Relaxed structures from a DFT study of interstitial H in amorphous In-Ga-Zn oxide (In:Ga:Zn = 1:3:2)

They can include metastable forms and reference structures, such as a clean host or a free molecule. Learned potentials proposed many of the starting structures, and made any amorphous part.

A periodic cell (Ga36HIn12O96Zn24, charge -1), relaxed in r2SCAN:
169
Lattice="12.808 0 0 0 12.808 0 0 0 12.808" pbc="T T T"
Ga 4.863 7.833 0.001
O 0.513 2.863 0.227
Ga 1.817 7.964 0.249
O 1.51 9.788 0.156
Ga 4.841 4.736 0.383
O 10.518 1.629 0.553
O 7.842 12.598 0.597
O 7.882 2.329 0.789
O 9.965 4.545 0.793
O 10.316 7.836 0.757
O 4.747 9.522 0.786
Ga 8.067 10.846 0.882
In 1.668 1.04 0.958
O 5.132 0.355 1.125
O 5.089 6.413 1.191
O 12.041 10.667 1.329
O 2.701 12.015 1.384
Ga 6.813 0.998 1.524
In 10.902 12.456 1.496
O 5.462 3.509 1.621
O 7.91 7.038 1.631
Ga 10.018 2.944 1.779
Zn 9.624 6.158 1.802
Ga 0.457 3.599 1.992
O 2.407 7.674 1.966
Zn 0.965 11.184 2.044
O 9.491 10.878 2.07
O 2.121 2.694 2.201
O 0.131 0.254 2.266
In 10.864 9.217 2.292
O 7.047 10.283 2.293
Ga 6.4 6.669 2.527
Ga 4.111 12.432 2.501
Ga 5.354 9.588 2.6
O 0.69 5.245 2.673
O 11.676 3.036 2.806
O 12.378 8.002 2.937
In 3.95 3.07 3.024
Zn 7 3.426 3.138
Zn 2.457 5.976 3.056
O 10.226 0.677 3.208
O 6.929 1.14 3.346
O 8.93 3.034 3.306
Ga 1.334 8.412 3.282
O 5.718 8.041 3.495
O 4.548 10.971 3.481
O 10.065 5.928 3.65
O 1.514 10.178 3.554
O 3.814 0.994 3.729
O 3.956 5.052 3.703
Ga 8.291 10.448 3.738
O 6.918 5.439 3.856
O 9.547 9.087 3.915
Ga 8.652 1.028 4.111
In 12.152 0.989 4.082
In 12.232 6.263 4.143
O 5.511 3.103 4.524
Zn 10.566 3.725 4.481
O 1.623 7.081 4.552
Ga 8.563 5.81 4.778
O 8.51 12.022 4.758
O 1.077 1.878 4.924
O 12.209 11.8 4.935
Zn 5.492 1.251 5.096
Ga 2.581 0.97 5.229
Ga 5.177 4.914 5.154
O 7.127 9.945 5.197
Ga 0.942 10.845 5.197
O 12.018 4.749 5.529
O 4.241 8.872 5.549
O 2.382 11.971 5.476
Zn 6.13 8.337 5.574
Ga 9.797 8.494 5.613
O 11.267 2.141 5.656
O 11.422 7.655 5.672
In 4.16 10.861 5.681
O 9.213 4.457 5.809
O 8.378 1.599 5.908
O 8.351 7.317 5.889
O 5.658 12.358 5.991
Zn 0.277 3.235 6.103
Ga 7.302 11.547 6.109
O 1.134 9.353 6.218
In 2.851 7.508 6.252
O 3.838 1.43 6.486
O 6.517 4.724 6.463
O 4.195 5.84 6.484
Zn 11.259 11.45 6.565
Zn 7.798 3.347 6.669
O 9.909 10.008 6.693
Ga 9.998 1.62 6.858
Ga 12.673 8.203 6.858
Zn 10.634 4.859 7.158
O 1.782 3.652 7.263
O 1.09 6.934 7.402
H 12.624 11.081 7.444
O 6.378 7.902 7.525
O 10.604 0.12 7.692
O 3.755 11.212 7.849
Ga 3.981 0.212 7.872
Ga 8.056 7.074 7.891
O 7.624 11.352 7.925
O 9.559 2.965 8.046
O 9.858 6.414 8
Zn 0.956 5.178 8.104
In 5.403 5.026 8.171
O 3.348 8.296 8.194
O 12.084 4.169 8.265
Ga 9.038 10.246 8.296
O 11.935 8.64 8.507
Ga 2.413 2.733 8.665
O 6.851 3.078 8.708
O 2.486 0.891 8.808
Ga 5.037 7.973 8.774
Zn 0.097 10.343 8.905
O 8.857 8.56 9.034
O 5.31 0.579 9.088
O 4.094 3.472 9.105
O 7.284 5.843 9.063
Ga 10.543 7.627 9.173
Zn 1.719 7.794 9.2
Ga 3.397 10.23 9.393
Ga 8.483 2.611 9.46
Zn 7.003 12.402 9.473
Ga 11.028 12.747 9.486
Ga 5.452 2.333 9.631
O 9.935 11.157 9.648
O 4.848 6.36 9.742
Ga 12.096 3.198 9.776
O 1.673 9.643 9.756
O 1.541 5.966 9.919
O 5.003 9.427 9.9
O 12.675 11.993 9.887
O 8.467 0.837 10.021
O 1.146 2.863 10.116
O 11.279 1.609 10.31
In 1.656 0.151 10.575
O 11.126 6.909 10.733
Zn 3.284 5.916 10.83
Ga 6.881 6.19 10.821
Zn 12.801 5.776 11.036
O 3.313 11.54 10.989
O 8.794 3.305 11.142
O 11.54 4.301 11.17
Zn 6.387 9.816 11.176
O 6.372 11.697 11.188
O 5.835 1.987 11.381
Ga 9.944 10.567 11.392
O 11.505 9.619 11.489
O 8.625 6.188 11.571
Ga 9.817 4.777 11.748
O 6.425 7.86 11.748
In 4.804 0.201 11.754
Zn 2.125 3.195 11.828
O 6.066 4.855 11.8
O 2.903 1.335 11.955
O 3.271 7.592 11.953
In 8.922 1.035 12.058
Zn 12.036 1.674 12.154
Zn 7.044 3.306 12.214
Ga 11.542 7.934 12.204
O 8.416 9.785 12.183
Zn 0.014 10.874 12.226
O 10.283 12.158 12.196
O 0.432 0.024 12.319
O 3.236 4.642 12.323
O 0.322 7.074 12.511
Zn 8.357 7.776 12.721
Zn 3.22 10.601 12.768

A periodic cell (Ga36HIn12O96Zn24, charge -1), relaxed in HSE06:
169
Lattice="12.808 0 0 0 12.808 0 0 0 12.808" pbc="T T T"
Ga 4.872 7.829 0.007
O 0.505 2.846 0.236
O 1.517 9.777 0.168
Ga 1.816 7.958 0.26
Ga 4.849 4.745 0.381
O 10.506 1.622 0.567
O 7.829 12.57 0.603
O 7.841 2.297 0.745
O 9.963 4.539 0.805
O 10.322 7.845 0.767
O 4.753 9.516 0.787
Ga 8.084 10.831 0.896
In 1.654 1.033 0.954
O 5.126 0.346 1.114
O 5.107 6.414 1.194
O 12.041 10.667 1.366
O 2.689 12.021 1.389
Ga 6.806 0.977 1.52
In 10.897 12.448 1.52
O 5.452 3.515 1.616
O 7.912 7.04 1.635
Ga 10.048 2.947 1.79
Zn 9.623 6.157 1.812
Ga 0.463 3.585 2
O 2.384 7.66 1.977
O 9.5 10.868 2.082
Zn 0.965 11.2 2.075
O 2.127 2.683 2.188
O 0.12 0.262 2.264
In 10.868 9.211 2.303
O 7.063 10.259 2.3
Ga 6.408 6.673 2.536
Ga 4.106 12.43 2.49
Ga 5.362 9.589 2.596
O 0.676 5.226 2.692
O 11.684 3.027 2.812
In 3.951 3.064 3.005
O 12.363 7.989 2.957
Zn 6.996 3.418 3.138
Zn 2.438 5.969 3.077
O 10.232 0.664 3.223
O 6.936 1.143 3.333
O 8.932 3.023 3.289
Ga 1.317 8.401 3.287
O 5.714 8.044 3.491
O 4.553 10.973 3.464
O 1.495 10.162 3.563
O 3.808 0.992 3.711
O 3.932 5.024 3.708
O 10.058 5.912 3.661
Ga 8.295 10.437 3.747
O 6.92 5.441 3.861
O 9.564 9.092 3.926
Ga 8.65 1.023 4.11
In 12.152 0.986 4.084
In 12.221 6.254 4.151
O 5.498 3.094 4.505
Zn 10.552 3.716 4.496
O 1.615 7.085 4.562
O 8.493 12.018 4.749
Ga 8.561 5.802 4.792
O 1.077 1.871 4.908
O 12.222 11.812 4.935
Zn 5.477 1.241 5.083
Ga 5.155 4.895 5.149
Ga 2.576 0.963 5.206
O 7.148 9.932 5.209
Ga 0.941 10.843 5.202
O 12.007 4.746 5.53
O 4.226 8.895 5.541
O 2.382 11.967 5.454
Zn 6.11 8.351 5.576
Ga 9.802 8.49 5.619
O 11.274 2.137 5.651
O 11.423 7.647 5.682
In 4.154 10.875 5.67
O 9.195 4.449 5.827
O 8.393 1.601 5.9
O 8.368 7.309 5.9
O 5.66 12.338 5.963
Zn 0.29 3.241 6.082
Ga 7.302 11.538 6.107
In 2.852 7.526 6.245
O 1.127 9.355 6.22
O 3.826 1.409 6.464
O 6.467 4.68 6.47
O 4.195 5.869 6.459
Zn 11.26 11.452 6.557
Zn 7.79 3.34 6.71
O 9.92 10.005 6.694
Ga 10.005 1.621 6.848
Ga 12.678 8.199 6.854
Zn 10.624 4.856 7.175
O 1.769 3.651 7.271
O 1.105 6.942 7.394
H 12.643 11.078 7.423
O 6.373 7.9 7.52
O 10.611 0.124 7.683
O 3.739 11.227 7.837
Ga 3.965 0.221 7.868
Ga 8.053 7.091 7.899
O 7.647 11.362 7.919
O 9.843 6.413 8.02
O 9.587 2.942 8.059
Zn 0.954 5.188 8.11
In 5.372 5.061 8.154
O 3.356 8.328 8.177
O 12.079 4.202 8.295
Ga 9.062 10.265 8.295
O 11.938 8.639 8.496
Ga 2.416 2.75 8.673
O 6.903 3.066 8.706
O 2.505 0.913 8.838
Ga 5.035 7.976 8.769
Zn 0.106 10.342 8.905
O 5.34 0.591 9.015
O 4.117 3.472 9.05
O 8.868 8.578 9.02
O 7.25 5.877 9.068
Ga 10.544 7.636 9.164
Zn 1.731 7.803 9.182
Ga 3.402 10.223 9.364
Ga 8.517 2.592 9.474
Zn 7.005 12.413 9.466
Ga 11.067 12.761 9.463
Ga 5.469 2.331 9.57
O 4.801 6.365 9.709
O 1.687 9.65 9.749
O 9.962 11.173 9.652
Ga 12.109 3.218 9.791
O 12.71 12.021 9.847
O 1.532 5.989 9.921
O 5.005 9.431 9.886
O 8.469 0.835 10.062
O 1.161 2.912 10.117
O 11.307 1.615 10.302
In 1.675 0.13 10.582
O 11.13 6.948 10.729
Zn 3.269 5.921 10.841
Ga 6.909 6.189 10.836
Zn 12.787 5.805 11.034
O 3.324 11.547 10.993
O 8.794 3.311 11.144
O 11.534 4.321 11.175
Zn 6.378 9.827 11.169
O 6.348 11.709 11.172
O 5.784 1.993 11.331
Ga 9.949 10.586 11.396
O 11.503 9.638 11.514
O 8.643 6.187 11.578
O 6.424 7.859 11.744
In 4.797 0.212 11.752
Zn 2.125 3.185 11.847
Ga 9.815 4.761 11.765
O 6.075 4.868 11.805
O 2.888 1.322 11.965
O 3.275 7.584 11.978
In 8.912 1.015 12.088
Zn 12.026 1.643 12.162
Zn 7.017 3.278 12.164
Ga 11.538 7.948 12.209
O 8.424 9.794 12.184
O 10.279 12.157 12.233
O 0.436 0.007 12.312
O 3.25 4.634 12.321
Zn 0.015 10.862 12.276
O 0.313 7.089 12.52
Zn 8.364 7.778 12.727
Zn 3.215 10.6 12.768

A periodic cell (Ga36HIn12O96Zn24, charge -1), relaxed in r2SCAN:
169
Lattice="12.808 0 0 0 12.808 0 0 0 12.808" pbc="T T T"
O 0.511 2.86 0.213
Ga 1.814 7.816 0.237
Ga 4.765 4.782 0.294
O 1.557 9.65 0.265
O 10.478 1.647 0.524
O 7.92 12.755 0.461
O 10.352 7.761 0.739
In 1.553 0.976 0.788
O 4.762 9.538 0.771
Ga 8.155 10.98 0.787
O 9.77 4.47 0.955
O 5.173 0.314 1.163
O 5.099 6.425 1.177
O 7.728 2.522 1.274
O 12.085 10.64 1.405
O 2.673 11.994 1.38
In 10.963 12.471 1.44
O 5.302 3.551 1.521
Ga 6.874 0.895 1.616
O 7.95 7.136 1.68
Zn 9.618 6.164 1.843
Ga 9.861 2.82 1.85
Ga 0.468 3.552 1.988
O 2.413 7.611 1.988
O 9.505 10.918 2.077
Zn 1.001 11.171 2.124
O 0.131 0.242 2.222
O 2.057 2.553 2.205
In 10.862 9.185 2.239
O 7.065 10.444 2.214
Ga 6.416 6.702 2.495
Ga 4.083 12.412 2.485
Ga 5.42 9.649 2.556
O 11.671 3.001 2.842
O 0.733 5.145 2.8
In 3.911 3.016 2.94
Zn 7.026 3.478 2.945
O 12.387 7.945 2.875
Zn 2.481 5.977 3.091
O 10.216 0.681 3.173
Ga 1.324 8.411 3.248
O 6.995 0.742 3.441
O 8.956 2.964 3.525
O 5.754 8.092 3.457
O 4.495 10.941 3.471
O 3.821 0.972 3.718
O 10.072 5.884 3.696
O 1.367 10.152 3.72
Ga 8.329 10.491 3.668
O 3.858 4.926 3.803
O 6.922 5.414 3.789
O 9.603 9.141 3.917
In 12.162 1.094 3.969
In 12.246 6.272 4.142
Ga 8.683 1.049 4.166
O 5.615 3.035 4.353
Zn 10.585 3.817 4.474
O 1.628 7.151 4.594
Ga 8.524 5.769 4.802
O 8.769 11.96 4.937
Zn 5.565 1.195 4.997
O 1.076 1.902 4.955
O 12.134 11.992 4.969
Ga 5.234 4.791 5.104
O 7.105 10.019 5.075
Ga 2.613 0.98 5.207
Ga 0.816 10.996 5.282
O 12.105 4.701 5.53
Zn 6.163 8.366 5.514
O 4.229 8.848 5.548
O 2.358 11.995 5.472
O 11.451 7.67 5.615
Ga 9.772 8.418 5.585
O 11.128 2.002 5.745
In 4.142 10.847 5.672
Zn 0.791 3.587 5.79
O 8.26 7.334 5.792
O 9.31 4.511 5.882
Zn 10.54 11.57 5.903
O 8.297 1.548 5.971
O 5.663 12.335 5.999
Ga 7.304 11.524 6.123
In 2.969 7.347 6.253
O 3.885 1.473 6.425
H 11.871 2.079 6.386
O 6.576 4.676 6.406
O 4.282 5.728 6.464
Zn 7.872 3.36 6.648
O 0.605 9.9 6.708
O 9.902 9.901 6.701
Ga 12.576 8.261 6.895
Ga 9.812 1.507 7.05
O 1.877 3.852 7.297
Zn 10.657 4.953 7.268
O 1.093 7.073 7.319
O 6.386 7.961 7.496
O 10.421 12.707 7.583
Ga 4.019 0.261 7.83
O 9.861 6.639 7.848
O 3.773 11.245 7.845
Ga 8.04 7.176 7.913
O 7.623 11.3 7.927
O 9.437 2.979 8.088
Zn 0.935 5.324 8.101
In 5.488 4.984 8.174
O 3.374 8.167 8.15
Ga 9.102 10.284 8.322
O 11.999 4.637 8.631
O 11.912 8.703 8.566
O 2.53 0.947 8.744
Ga 2.434 2.791 8.666
Zn 0.286 10.32 8.704
O 6.748 3.196 8.817
Ga 5.054 7.965 8.769
Ga 12.246 2.745 8.87
O 5.301 0.626 9.088
O 7.344 5.889 9.053
O 8.832 8.628 9.126
O 4.08 3.517 9.155
Ga 10.517 7.689 9.201
Zn 1.76 7.833 9.225
O 0.042 12.082 9.322
Ga 11.136 12.699 9.326
Ga 8.363 2.67 9.54
Ga 3.477 10.334 9.456
Zn 6.917 12.356 9.453
Ga 5.396 2.355 9.732
O 4.91 6.344 9.746
O 10.024 11.144 9.683
O 1.776 9.673 9.756
O 8.289 0.859 9.896
O 1.505 6.026 9.892
O 5.037 9.43 9.871
O 1.111 2.868 10.037
O 11.003 1.37 10.432
In 1.628 0.167 10.471
Zn 12.574 5.497 10.657
O 11.07 6.846 10.69
Zn 3.252 5.929 10.755
Ga 6.846 6.149 10.824
O 3.342 11.551 11.006
Zn 6.432 9.783 11.174
O 6.354 11.659 11.196
O 8.673 3.181 11.296
O 11.351 4.217 11.377
Ga 10.026 10.424 11.376
O 5.781 1.969 11.468
O 11.579 9.49 11.535
O 8.568 6.142 11.626
Zn 2.089 3.21 11.744
O 6.429 7.845 11.744
In 4.8 0.175 11.808
In 9.199 0.896 11.771
O 6.077 4.78 11.798
O 2.867 1.342 11.901
Ga 9.682 4.705 11.895
O 3.295 7.569 11.941
Zn 11.772 2.423 11.95
Ga 11.613 7.756 12.188
O 8.437 9.762 12.181
O 0.503 12.567 12.172
O 3.161 4.681 12.259
Zn 0.086 10.695 12.315
O 10.243 11.949 12.317
Zn 6.975 3.182 12.426
O 0.367 6.902 12.463
Zn 8.364 7.771 12.718
Ga 4.871 7.852 12.801
Zn 3.186 10.567 12.759

A periodic cell (Ga36HIn12O96Zn24, charge -1), relaxed in HSE06:
169
Lattice="12.808 0 0 0 12.808 0 0 0 12.808" pbc="T T T"
Ga 4.87 7.842 0.01
O 0.489 2.844 0.214
Ga 1.809 7.809 0.247
Ga 4.762 4.784 0.296
O 1.559 9.641 0.272
O 10.46 1.622 0.539
O 7.885 12.752 0.459
In 1.531 0.967 0.78
O 10.356 7.764 0.752
O 4.77 9.531 0.774
Ga 8.2 10.992 0.789
O 9.799 4.457 0.944
O 5.163 0.321 1.164
O 5.101 6.42 1.19
O 7.7 2.527 1.274
O 12.08 10.635 1.419
O 2.667 12.001 1.377
O 5.273 3.555 1.524
In 10.965 12.464 1.461
Ga 6.864 0.898 1.618
O 7.947 7.103 1.683
Ga 9.866 2.816 1.845
Zn 9.623 6.149 1.833
Ga 0.462 3.541 1.986
O 2.396 7.596 1.995
O 9.519 10.915 2.103
Zn 1.003 11.168 2.121
O 0.124 0.239 2.221
O 2.053 2.547 2.183
In 10.869 9.18 2.244
O 7.095 10.436 2.209
Ga 6.415 6.7 2.507
Ga 5.445 9.663 2.55
Ga 4.075 12.415 2.479
O 11.672 2.985 2.841
O 0.716 5.132 2.804
In 3.897 3.011 2.931
O 12.384 7.948 2.901
Zn 7.017 3.47 2.951
Zn 2.463 5.965 3.108
O 10.227 0.668 3.192
Ga 1.324 8.403 3.255
O 7.006 0.749 3.437
O 5.762 8.102 3.447
O 8.962 2.956 3.508
O 4.509 10.951 3.457
O 3.807 0.973 3.709
O 10.075 5.871 3.69
O 1.358 10.145 3.714
Ga 8.345 10.484 3.671
O 3.821 4.89 3.83
O 6.917 5.416 3.806
O 9.625 9.141 3.924
In 12.163 1.09 3.967
In 12.238 6.27 4.133
Ga 8.689 1.046 4.165
O 5.596 3.027 4.338
Zn 10.577 3.812 4.468
O 1.642 7.156 4.599
Ga 8.53 5.777 4.793
O 1.074 1.897 4.943
O 8.775 11.956 4.938
Zn 5.559 1.188 4.984
O 12.145 12.002 4.973
Ga 5.213 4.77 5.112
O 7.132 10.014 5.076
Ga 2.604 0.97 5.194
Ga 0.818 10.997 5.268
O 12.105 4.702 5.509
Zn 6.165 8.381 5.513
O 4.235 8.882 5.543
O 2.361 11.985 5.457
O 11.45 7.646 5.632
Ga 9.781 8.419 5.59
In 4.151 10.87 5.665
O 11.147 1.996 5.756
Zn 0.797 3.589 5.771
O 8.277 7.332 5.788
O 9.304 4.521 5.88
Zn 10.546 11.579 5.904
O 8.326 1.554 5.962
O 5.679 12.323 5.969
Ga 7.316 11.52 6.116
In 2.994 7.376 6.243
O 3.864 1.448 6.419
H 11.891 2.055 6.386
O 6.528 4.603 6.425
O 4.301 5.767 6.455
Zn 7.895 3.364 6.68
O 0.586 9.908 6.688
O 9.918 9.902 6.704
Ga 12.589 8.26 6.885
Ga 9.826 1.507 7.05
Zn 10.69 5.014 7.217
O 1.869 3.845 7.289
O 1.127 7.099 7.298
O 6.397 7.973 7.494
O 10.436 12.715 7.595
Ga 3.984 0.279 7.847
O 3.769 11.267 7.841
O 9.85 6.654 7.855
Ga 8.044 7.199 7.929
O 7.641 11.307 7.918
O 9.426 2.951 8.101
Zn 0.99 5.354 8.096
O 3.393 8.212 8.135
In 5.489 4.988 8.181
Ga 9.118 10.3 8.319
O 12.025 4.705 8.589
O 11.934 8.695 8.557
Ga 2.439 2.814 8.678
Zn 0.3 10.335 8.674
O 2.52 0.97 8.788
Ga 12.287 2.823 8.836
Ga 5.062 7.961 8.763
O 6.767 3.222 8.866
O 5.306 0.647 9.049
O 4.099 3.515 9.119
O 7.323 5.928 9.063
O 8.852 8.646 9.121
Ga 10.53 7.701 9.193
Zn 1.772 7.865 9.2
O 0.055 12.092 9.313
Ga 11.15 12.701 9.335
Ga 3.498 10.327 9.436
Zn 6.897 12.355 9.444
Ga 8.37 2.646 9.561
Ga 5.402 2.357 9.72
O 4.883 6.344 9.721
O 1.79 9.704 9.736
O 10.036 11.142 9.692
O 8.252 0.851 9.938
O 1.504 6.073 9.886
O 5.051 9.427 9.861
O 1.128 3.003 10.021
In 1.649 0.1 10.486
O 10.952 1.28 10.512
Zn 12.554 5.5 10.609
O 11.069 6.86 10.684
Zn 3.239 5.938 10.764
Ga 6.856 6.147 10.84
O 3.357 11.546 11.007
Zn 6.422 9.784 11.188
O 6.317 11.663 11.183
O 8.67 3.168 11.311
O 11.334 4.204 11.331
Ga 10.011 10.407 11.375
O 5.73 1.977 11.464
O 11.561 9.482 11.546
O 8.575 6.132 11.635
In 4.795 0.179 11.819
In 9.191 0.858 11.787
Zn 2.079 3.2 11.758
O 6.077 4.791 11.81
O 6.418 7.832 11.752
O 2.835 1.322 11.899
Zn 11.746 2.418 11.94
Ga 9.678 4.686 11.89
O 3.295 7.566 11.964
Ga 11.604 7.747 12.191
O 8.422 9.753 12.186
O 0.506 12.536 12.171
O 3.169 4.673 12.252
Zn 0.076 10.668 12.334
Zn 6.96 3.168 12.409
O 10.163 11.891 12.389
O 0.357 6.91 12.48
Zn 8.355 7.763 12.731
Zn 3.186 10.557 12.767

A periodic cell (Ga36HIn12O96Zn24, charge -1), relaxed in r2SCAN:
169
Lattice="12.808 0 0 0 12.808 0 0 0 12.808" pbc="T T T"
O 0.626 2.879 0.117
Ga 4.919 7.832 0.051
Ga 1.838 7.804 0.196
Zn 3.222 10.569 0.157
O 10.56 1.654 0.361
Ga 4.858 4.742 0.377
O 7.769 12.519 0.463
In 1.62 0.983 0.761
O 10.363 7.74 0.785
O 7.902 2.246 0.885
O 9.798 4.418 0.893
O 4.775 9.494 0.885
Ga 8.148 10.819 0.882
O 5.108 0.34 1.219
O 5.112 6.406 1.25
In 10.984 12.461 1.327
O 12.195 10.617 1.421
O 2.632 11.966 1.521
Ga 6.864 0.85 1.579
O 5.44 3.512 1.62
O 7.954 7.078 1.716
Ga 9.896 2.714 1.796
Ga 0.516 3.573 1.929
Zn 9.607 6.06 1.859
O 2.354 7.74 1.97
O 9.586 10.888 2.039
O 2.119 2.579 2.146
O 0.092 0.316 2.168
In 10.883 9.179 2.265
O 7.115 10.358 2.334
Zn 0.925 11.342 2.368
Ga 6.418 6.734 2.572
Ga 4.055 12.488 2.618
O 11.692 3.049 2.747
O 0.759 5.182 2.742
Ga 5.415 9.673 2.668
O 10.096 0.85 2.824
O 12.363 7.918 2.933
In 3.899 3.041 3.025
Zn 6.973 3.478 2.983
Zn 2.49 6.03 3.083
Ga 1.275 8.437 3.303
O 7.078 0.843 3.363
O 8.829 3.072 3.367
O 4.507 10.992 3.542
O 5.781 8.119 3.56
O 10.051 5.885 3.726
O 3.916 5.017 3.755
O 1.316 10.168 3.823
Ga 8.355 10.524 3.78
O 3.773 1.015 3.919
In 12.071 1.158 3.91
O 6.885 5.463 3.879
O 9.615 9.161 3.946
Ga 8.809 1.159 4.23
In 12.244 6.189 4.161
O 5.538 3.076 4.402
Zn 10.478 3.792 4.44
O 1.668 7.168 4.602
O 1.029 1.906 4.847
Ga 8.511 5.76 4.859
O 8.89 12.035 4.868
O 12.132 12.028 4.928
Zn 5.904 1.277 4.981
Ga 5.289 4.871 5.102
O 10.508 1.829 5.221
O 7.133 10.214 5.203
Ga 2.507 1.002 5.361
Ga 0.793 11.043 5.385
O 11.979 4.639 5.556
O 11.497 7.648 5.636
Ga 9.836 8.431 5.597
Zn 6.204 8.525 5.583
O 4.253 8.954 5.615
O 2.347 12.004 5.599
O 8.329 7.353 5.841
In 4.193 10.954 5.792
O 7.778 1.364 5.872
O 9.227 4.449 5.893
Zn 10.555 11.646 5.948
Zn 0.477 3.315 6.048
O 5.584 12.48 6.006
Ga 7.349 11.903 6.105
In 3.036 7.388 6.238
O 6.61 4.559 6.414
O 4.4 5.833 6.466
Zn 7.896 3.137 6.647
O 10.002 9.91 6.719
O 0.557 9.944 6.812
Ga 12.601 8.261 6.911
Ga 10.676 1.698 7.036
O 3.13 1.471 7.09
O 1.933 4.079 7.085
Zn 10.642 4.867 7.268
O 1.157 7.115 7.323
O 12.412 2.153 7.441
O 6.428 7.949 7.5
O 10.494 12.779 7.591
O 9.905 6.562 7.891
Ga 8.091 7.153 7.887
O 7.669 11.413 7.877
O 9.627 2.916 7.977
O 3.719 11.168 7.987
Zn 0.926 5.355 8.067
In 5.616 4.97 8.157
O 3.412 8.208 8.187
Ga 2.637 2.914 8.256
Ga 9.063 10.286 8.262
Ga 3.501 0.137 8.415
O 11.994 8.587 8.638
O 12.053 4.647 8.683
O 6.93 3.051 8.759
Ga 5.1 7.914 8.757
Zn 0.154 10.272 8.79
O 4.223 3.488 9.033
Ga 12.394 2.883 9.142
O 7.397 5.881 9.063
O 8.85 8.613 9.066
O 5.179 0.563 9.152
Ga 10.52 7.646 9.223
Zn 1.839 7.721 9.178
Ga 8.589 2.562 9.441
Zn 6.969 12.41 9.407
Ga 11.078 12.686 9.363
O 12.759 11.966 9.477
Ga 3.631 10.29 9.612
O 10.009 11.097 9.639
Ga 5.516 2.296 9.652
O 4.962 6.302 9.734
O 1.417 2.72 9.75
O 1.59 5.958 9.915
O 5.145 9.326 9.921
O 1.834 9.572 9.906
O 8.511 0.784 9.964
O 11.415 1.595 10.112
In 1.717 0.156 10.376
O 11.08 6.858 10.741
Zn 12.678 5.607 10.792
Zn 3.356 5.861 10.787
Ga 6.899 6.163 10.834
H 1.71 9.566 10.916
O 6.41 11.649 11.095
O 8.792 3.22 11.161
Zn 6.543 9.774 11.178
O 3.486 11.404 11.174
O 11.477 4.223 11.339
O 5.905 1.937 11.405
Ga 10.004 10.476 11.365
Zn 2.248 3.12 11.64
O 8.622 6.132 11.619
O 11.56 9.545 11.588
In 4.876 0.151 11.797
Ga 9.779 4.705 11.841
O 6.122 4.814 11.834
O 6.476 7.826 11.806
O 2.98 1.3 11.919
Zn 11.825 2.409 11.939
In 8.923 0.956 12.002
O 3.362 7.475 11.985
O 0.596 12.624 12.122
Ga 11.596 7.808 12.222
O 8.471 9.72 12.198
O 10.278 12.072 12.173
Zn 7.077 3.242 12.281
O 3.287 4.585 12.266
Zn 0.078 10.797 12.348
O 0.358 6.913 12.449
O 1.618 9.588 12.525
Zn 8.404 7.713 12.763
